Relaxed structures: P-3m1 Sc2C(0001) on P63/mmc Sr(0001)

7 cells of Sc2C(0001) on 4 of Sr(0001), with [1-540] along [11-20]; the film is strained by −2.7% and −2.7% in the plane and +0.5% along its normal. The learned potential PET-MAD placed the film on the substrate, for up to three pairs of terminations. DFT then relaxed up to 6 Å on each side of the interface, with the rest of the substrate held and the rest of the film rigid, and the same atoms of each slab alone.

The interface (21 C, 42 Sc and 16 Sr atoms), relaxed in r2SCAN+rVV10:
79
Lattice="8.5509 0 0 -4.2755 7.4053 0 0 0 40.96" pbc="T T F"
Sr 0.009 2.471 6.761
Sr 4.285 2.471 6.761
Sr -2.129 6.174 6.761
Sr 2.147 6.174 6.761
Sr 2.146 1.243 10.21
Sr 6.421 1.243 10.21
Sr 0.008 4.946 10.21
Sr 4.284 4.946 10.21
Sr 0.016 2.477 13.703
Sr 4.288 2.47 13.71
Sr -2.13 6.173 13.704
Sr 2.154 6.178 13.707
Sr 2.164 1.223 17.273
Sr 6.455 1.251 17.277
Sr 4.295 4.918 17.284
Sr 0.027 4.957 17.271
Sc 5.016 0.539 20.688
Sc -0.43 1.612 20.692
Sc 2.602 2.696 20.693
Sc 5.669 3.72 20.682
Sc 0.159 4.777 20.745
Sc 3.186 5.867 20.702
Sc -2.297 6.876 20.69
C 3.201 0.908 21.889
C 6.266 1.959 21.88
C 0.771 3.022 21.925
C 3.823 4.09 21.89
C -1.679 5.136 21.921
C 1.371 6.2 21.928
C -4.121 7.255 21.914
Sc 6.873 0.205 23.187
Sc 1.38 1.254 23.188
Sc 4.432 2.317 23.172
Sc -1.069 3.366 23.194
Sc 1.995 4.433 23.202
Sc 5.04 5.489 23.188
Sc -0.463 6.554 23.198
Sc 3.179 0.903 26.208
Sc 6.233 1.961 26.208
Sc 0.736 3.019 26.208
Sc 3.79 4.077 26.208
Sc -1.707 5.134 26.208
Sc 1.347 6.192 26.208
Sc -4.15 7.25 26.208
C 6.842 0.198 27.461
C 1.345 1.256 27.461
C 4.399 2.314 27.461
C -1.098 3.371 27.461
C 1.956 4.429 27.461
C 5.01 5.487 27.461
C -0.487 6.545 27.461
Sc 5.01 0.552 28.712
Sc -0.487 1.61 28.712
Sc 2.567 2.668 28.712
Sc 5.621 3.726 28.712
Sc 0.124 4.784 28.712
Sc 3.178 5.842 28.712
Sc -2.319 6.9 28.712
Sc 3.204 0.877 31.748
Sc 6.258 1.935 31.748
Sc 0.761 2.993 31.748
Sc 3.815 4.051 31.748
Sc -1.682 5.109 31.748
Sc 1.372 6.167 31.748
Sc -4.125 7.225 31.748
C 6.866 0.172 33.028
C 1.369 1.23 33.028
C 4.423 2.287 33.028
C -1.074 3.345 33.028
C 1.98 4.403 33.028
C 5.034 5.461 33.028
C -0.463 6.519 33.028
Sc 5.036 0.526 34.235
Sc -0.461 1.584 34.235
Sc 2.593 2.642 34.235
Sc 5.647 3.7 34.235
Sc 0.149 4.758 34.235
Sc 3.203 5.816 34.235
Sc -2.294 6.874 34.235

The strained slab of P-3m1 Sc2C(0001) alone (21 C and 42 Sc atoms), relaxed in r2SCAN+rVV10:
63
Lattice="8.5509 0 0 -4.2755 7.4053 0 0 0 26.88" pbc="T T F"
Sc 4.986 0.551 6.6
Sc -0.511 1.609 6.6
Sc 2.543 2.667 6.6
Sc 5.597 3.725 6.6
Sc 0.1 4.783 6.6
Sc 3.154 5.841 6.6
Sc -2.343 6.899 6.6
C 3.158 0.904 7.757
C 6.212 1.962 7.757
C 0.715 3.02 7.757
C 3.769 4.078 7.757
C -1.728 5.136 7.757
C 1.326 6.194 7.757
C -4.171 7.252 7.757
Sc 6.82 0.195 9.072
Sc 1.323 1.252 9.072
Sc 4.377 2.31 9.072
Sc -1.12 3.368 9.072
Sc 1.934 4.426 9.072
Sc 4.988 5.484 9.072
Sc -0.509 6.542 9.072
Sc 4.925 0.56 12.191
Sc -0.572 1.618 12.191
Sc 2.482 2.676 12.191
Sc 5.536 3.734 12.191
Sc 0.039 4.792 12.191
Sc 3.093 5.85 12.191
Sc -2.404 6.908 12.191
C 3.091 0.913 13.444
C 6.145 1.971 13.444
C 0.648 3.029 13.444
C 3.702 4.087 13.444
C -1.795 5.145 13.444
C 1.259 6.203 13.444
C 4.313 7.261 13.444
Sc 6.756 0.21 14.695
Sc 1.259 1.268 14.695
Sc 4.313 2.326 14.695
Sc -1.184 3.384 14.695
Sc 1.87 4.441 14.695
Sc 4.924 5.499 14.695
Sc -0.573 6.557 14.695
Sc 4.95 0.535 17.731
Sc -0.547 1.593 17.731
Sc 2.507 2.651 17.731
Sc 5.561 3.708 17.731
Sc 0.064 4.766 17.731
Sc 3.117 5.824 17.731
Sc -2.38 6.882 17.731
C 3.115 0.887 19.011
C 6.169 1.945 19.011
C 0.672 3.003 19.011
C 3.726 4.061 19.011
C -1.771 5.119 19.011
C 1.283 6.176 19.011
C 4.337 7.234 19.011
Sc 6.782 0.184 20.219
Sc 1.284 1.242 20.219
Sc 4.338 2.3 20.219
Sc -1.159 3.358 20.219
Sc 1.895 4.415 20.219
Sc 4.949 5.473 20.219
Sc -0.548 6.531 20.219
